Relaxed structures: R-3m PtCoO2(0001) on I4/mcm W5Si3(110)

5 cells of PtCoO2(0001) on 1 of W5Si3(110), with [10-10] along [001]; the film is strained by +1.0% and −3.6% in the plane and +0.7% along its normal. The learned potential PET-MAD placed the film on the substrate, for up to three pairs of terminations. DFT then relaxed up to 6 Å on each side of the interface, with the rest of the substrate held and the rest of the film rigid, and the same atoms of each slab alone.

The interface (10 Co, 20 O, 10 Pt, 12 Si and 20 W atoms), relaxed in r2SCAN+rVV10:
72
Lattice="4.9253 0 0 2.4627 6.785 0 0 0 38.4" pbc="T T F"
Si 1.227 0.006 7.036
Si 3.688 0.001 7.041
W 4.926 2.028 8.147
Si 2.46 3.393 8.136
W 4.921 4.762 8.149
W 2.463 1.05 9.093
W 2.463 5.735 9.093
Si 4.926 1.096 10.479
W 3.695 3.393 10.523
W 6.156 3.393 10.525
Si 4.929 5.688 10.479
W 2.463 0.999 11.845
W 2.466 5.784 11.845
Si 2.463 3.393 12.763
W 4.925 2.029 12.875
W 4.925 4.756 12.875
Si 1.231 0 13.879
Si 3.694 0 13.879
W 2.465 2.021 14.889
W 2.458 4.765 14.889
Si 4.945 3.393 14.959
W 4.937 1.032 15.93
W 4.936 5.754 15.927
Si 2.472 1.051 17.23
W 3.7 3.392 17.218
W 6.14 3.397 17.238
Si 2.483 5.733 17.228
W 4.96 0.907 18.895
W 4.965 5.893 18.926
W 2.478 2.058 19.426
W 2.475 4.73 19.426
Si 4.874 3.394 19.613
Pt 3.412 0.612 21.368
Pt 3.418 6.161 21.372
Pt 0.807 2.023 21.456
Pt 3.254 3.387 21.546
Pt 5.734 4.749 21.461
O 3.344 0.667 23.546
O 3.341 6.11 23.548
O 0.869 2.034 23.58
O 3.343 3.388 23.619
O 5.795 4.741 23.582
Co 4.955 0.671 24.546
Co 4.955 6.105 24.545
Co 2.497 2.023 24.56
Co 4.96 3.388 24.572
Co 2.497 4.753 24.561
O 1.648 0.67 25.534
O 4.115 2.023 25.542
O 1.66 3.387 25.541
O 4.116 4.753 25.542
O 6.572 6.108 25.534
Pt 1.659 0.675 27.545
Pt 4.121 2.032 27.545
Pt 1.659 3.389 27.545
Pt 4.121 4.746 27.545
Pt 6.584 6.103 27.545
O 1.666 0.675 29.515
O 4.129 2.032 29.515
O 1.666 3.389 29.515
O 4.129 4.746 29.515
O 6.592 6.103 29.515
Co 3.283 0.675 30.531
Co 0.82 2.032 30.531
Co 3.283 3.389 30.531
Co 5.745 4.746 30.531
Co 3.283 6.103 30.531
O 4.911 0.676 31.419
O 2.448 2.033 31.419
O 4.911 3.39 31.419
O 2.448 4.747 31.419
O 4.911 6.104 31.419

The strained slab of R-3m PtCoO2(0001) alone (10 Co, 20 O and 10 Pt atoms), relaxed in r2SCAN+rVV10:
40
Lattice="4.9253 0 0 2.4627 6.785 0 0 0 23.04" pbc="T T F"
Pt 3.329 0.669 6.583
Pt 0.866 2.026 6.583
Pt 3.329 3.383 6.583
Pt 5.792 4.74 6.583
Pt 3.329 6.097 6.583
O 3.349 0.667 8.64
O 0.886 2.025 8.64
O 3.349 3.381 8.64
O 5.812 4.738 8.64
O 3.349 6.095 8.64
Co 4.968 0.667 9.62
Co 2.505 2.024 9.62
Co 4.968 3.381 9.62
Co 2.506 4.738 9.62
Co 4.968 6.095 9.62
O 1.663 0.667 10.609
O 4.126 2.025 10.609
O 1.663 3.382 10.609
O 4.126 4.739 10.609
O 6.588 6.096 10.609
Pt 1.669 0.668 12.614
Pt 4.131 2.025 12.614
Pt 1.669 3.382 12.614
Pt 4.131 4.739 12.614
Pt 6.594 6.096 12.614
O 1.677 0.668 14.585
O 4.139 2.025 14.585
O 1.677 3.382 14.585
O 4.139 4.739 14.585
O 6.602 6.096 14.585
Co 3.293 0.668 15.601
Co 0.83 2.025 15.601
Co 3.293 3.382 15.601
Co 5.755 4.739 15.601
Co 3.293 6.096 15.601
O 4.921 0.669 16.489
O 2.458 2.026 16.489
O 4.921 3.383 16.489
O 2.458 4.74 16.489
O 4.921 6.097 16.489

The interface (10 Co, 20 O, 10 Pt, 12 Si and 20 W atoms), relaxed in r2SCAN+rVV10:
72
Lattice="4.9253 0 0 2.4627 6.785 0 0 0 38.4" pbc="T T F"
Si 1.232 0.001 6.836
Si 2.467 3.392 7.782
W 4.955 2.014 7.89
W 4.89 4.77 7.892
W 2.559 1.022 8.774
W 2.37 5.763 8.775
Si 4.945 1.097 10.185
W 1.239 3.382 10.197
W 3.691 3.404 10.201
Si 4.91 5.69 10.185
W 2.462 1.002 11.527
W 2.466 5.783 11.527
Si 2.463 3.393 12.448
W 4.925 2.029 12.56
W 4.925 4.756 12.56
Si 1.231 0 13.564
Si 3.694 0 13.564
W 2.463 2.029 14.568
W 2.463 4.756 14.568
Si 4.922 3.392 14.675
W 4.924 1.02 15.591
W 4.927 5.764 15.59
W 1.232 3.395 16.945
Si 2.478 1.112 16.958
W 3.693 3.39 16.951
Si 2.445 5.672 16.958
W 4.968 0.989 18.278
W 4.877 5.795 18.281
W 2.418 2.046 19.327
Si 4.931 3.395 19.254
W 2.503 4.739 19.326
Si 6.151 6.782 20.193
Pt 4.931 1.985 21.121
Pt 4.895 4.798 21.132
Pt 2.446 3.392 21.609
Pt 2.363 0.777 21.795
Pt 2.554 6.006 21.795
O 4.921 2.029 23.78
O 2.459 3.391 23.766
O 4.921 4.758 23.783
O 2.448 0.665 23.85
O 2.482 6.111 23.85
Co 4.085 3.392 24.738
Co 4.092 0.695 24.787
Co 1.604 2.042 24.773
Co 6.534 4.744 24.768
Co 4.093 6.089 24.8
O 0.778 0.685 25.77
O 3.235 2.046 25.758
O 5.689 3.395 25.75
O 3.234 4.732 25.762
O 5.714 6.102 25.769
Pt 0.781 0.678 27.764
Pt 3.244 2.035 27.764
Pt 5.706 3.392 27.764
Pt 3.244 4.749 27.764
Pt 5.706 6.106 27.764
O 0.789 0.678 29.734
O 3.251 2.035 29.734
O 5.714 3.392 29.734
O 3.251 4.749 29.734
O 5.714 6.106 29.734
Co 2.405 0.678 30.75
Co 4.867 2.035 30.75
Co 2.405 3.392 30.75
Co 4.867 4.749 30.75
Co 2.405 6.106 30.75
O 4.033 0.679 31.638
O 1.571 2.036 31.638
O 4.033 3.393 31.638
O 6.496 4.75 31.638
O 4.033 6.107 31.638

The interface (10 Co, 20 O, 10 Pt, 12 Si and 20 W atoms), relaxed in r2SCAN+rVV10:
72
Lattice="4.9253 0 0 2.4627 6.785 0 0 0 38.4" pbc="T T F"
Si 2.461 3.393 7.156
W 4.928 2.128 7.399
W 4.926 4.659 7.398
W 2.466 1.084 8.237
W 2.466 5.706 8.233
Si 4.925 1.072 9.617
W 1.244 3.391 9.602
W 3.686 3.394 9.6
Si 4.929 5.714 9.614
W 2.465 1.014 10.936
W 2.465 5.771 10.936
Si 2.462 3.392 11.881
W 4.926 2.033 11.976
W 4.926 4.754 11.974
Si 1.231 0 12.98
Si 3.694 0 12.98
W 2.463 2.029 13.984
W 2.463 4.756 13.984
Si 4.925 3.393 14.096
W 4.928 1.015 14.993
W 4.924 5.769 14.993
Si 2.461 1.103 16.387
W 1.238 3.394 16.382
W 3.688 3.389 16.381
Si 2.465 5.681 16.386
W 4.927 1.004 17.738
W 4.924 5.778 17.738
Si 4.926 3.391 18.666
W 2.464 2.102 18.823
W 2.46 4.68 18.823
Si 3.696 6.783 19.703
Si 6.158 6.784 19.701
Pt 4.928 2.028 20.575
Pt 4.921 4.754 20.576
Pt 2.456 3.391 21.188
Pt 2.466 0.795 21.475
Pt 2.464 5.986 21.474
O 4.928 2.022 23.446
O 2.465 3.389 23.39
O 4.928 4.756 23.446
O 2.474 0.678 23.5
O 2.474 6.1 23.5
Co 1.608 2.044 24.421
Co 4.092 3.389 24.386
Co 6.534 4.734 24.421
Co 4.102 0.694 24.451
Co 4.102 6.084 24.451
O 0.79 0.683 25.423
O 3.242 2.046 25.411
O 5.694 3.389 25.404
O 3.242 4.733 25.411
O 5.716 6.095 25.423
Pt 0.788 0.676 27.416
Pt 3.251 2.033 27.416
Pt 5.713 3.39 27.416
Pt 3.251 4.747 27.416
Pt 5.713 6.104 27.416
O 0.796 0.677 29.387
O 3.258 2.034 29.387
O 5.721 3.391 29.387
O 3.258 4.748 29.387
O 5.721 6.105 29.387
Co 2.412 0.677 30.403
Co 4.874 2.034 30.403
Co 2.412 3.391 30.403
Co 4.874 4.748 30.403
Co 2.412 6.105 30.403
O 4.04 0.678 31.291
O 1.577 2.035 31.291
O 4.04 3.392 31.291
O 6.503 4.749 31.291
O 4.04 6.106 31.291
